Relaxed crystal structures

LaTbMgAl (F-43m), relaxed in r2SCAN:
{"group": "F-43m", "cell": {"a": 7.566}, "sites": [["La", "4c", 0.25, 0.25, 0.25], ["Tb", "4d", 0.75, 0.75, 0.75], ["Al", "4a", 0, 0, 0], ["Mg", "4b", 0.5, 0.5, 0.5]]}

LaYIn2 (Fm-3m), relaxed in r2SCAN:
{"group": "Fm-3m", "cell": {"a": 7.719}, "sites": [["In", "8c", 0.25, 0.25, 0.25], ["La", "4a", 0, 0, 0], ["Y", "4b", 0.5, 0.5, 0.5]]}

LaTbMgGa (F-43m), relaxed in r2SCAN:
{"group": "F-43m", "cell": {"a": 7.517}, "sites": [["La", "4c", 0.25, 0.25, 0.25], ["Tb", "4d", 0.75, 0.75, 0.75], ["Ga", "4a", 0, 0, 0], ["Mg", "4b", 0.5, 0.5, 0.5]]}

LaLuMgIn (F-43m), relaxed in r2SCAN:
{"group": "F-43m", "cell": {"a": 7.633}, "sites": [["La", "4c", 0.25, 0.25, 0.25], ["Lu", "4d", 0.75, 0.75, 0.75], ["In", "4a", 0, 0, 0], ["Mg", "4b", 0.5, 0.5, 0.5]]}

LaLuMgAl (F-43m), relaxed in r2SCAN:
{"group": "F-43m", "cell": {"a": 7.461}, "sites": [["La", "4c", 0.25, 0.25, 0.25], ["Lu", "4d", 0.75, 0.75, 0.75], ["Al", "4a", 0, 0, 0], ["Mg", "4b", 0.5, 0.5, 0.5]]}

La2Dy2Mg2InAl (P-4m2), relaxed in r2SCAN:
{"group": "P-4m2", "cell": {"a": 5.377, "c": 7.673}, "sites": [["Al", "1a", 0, 0, 0], ["In", "1c", 0.5, 0.5, 0.5], ["Mg", "1b", 0.5, 0.5, 0], ["Mg", "1d", 0, 0, 0.5], ["La", "2g", 0, 0.5, 0.2396], ["Dy", "2g", 0, 0.5, 0.7559]]}

La2Er2Mg2InAl (P-4m2), relaxed in r2SCAN:
{"group": "P-4m2", "cell": {"a": 5.35, "c": 7.645}, "sites": [["Al", "1a", 0, 0, 0], ["In", "1c", 0.5, 0.5, 0.5], ["Mg", "1b", 0.5, 0.5, 0], ["Mg", "1d", 0, 0, 0.5], ["La", "2g", 0, 0.5, 0.2392], ["Er", "2g", 0, 0.5, 0.7558]]}

La2Er2Mg2InAl (P4mm), relaxed in r2SCAN:
{"group": "P4mm", "cell": {"a": 5.302, "c": 7.788}, "sites": [["Al", "1a", 0, 0, 0], ["Mg", "1b", 0.5, 0.5, 0.0054], ["Mg", "1a", 0, 0, 0.5532], ["In", "1b", 0.5, 0.5, 0.5578], ["La", "2c", 0.5, 0, 0.2692], ["Er", "2c", 0.5, 0, 0.7871]]}

La2Er2Mg2InAl (Fmm2), relaxed in r2SCAN:
{"group": "Fmm2", "cell": {"a": 7.76, "b": 10.43, "c": 10.765}, "sites": [["Al", "4a", 0, 0, 0.2], ["In", "4a", 0, 0, 0.7562], ["Mg", "8c", 0, 0.219, -0.0182], ["La", "8d", 0.2922, 0, -0.0219], ["Er", "8b", 0.25, 0.25, 0.2294]]}

La2Er2In3Al (Fmm2), relaxed in r2SCAN:
{"group": "Fmm2", "cell": {"a": 8.802, "b": 10.005, "c": 9.974}, "sites": [["Al", "4a", 0, 0, 0.2], ["In", "4a", 0, 0, 0.7542], ["In", "8c", 0, 0.2219, -0.0138], ["La", "8d", 0.2801, 0, -0.0214], ["Er", "8b", 0.25, 0.25, 0.232]]}
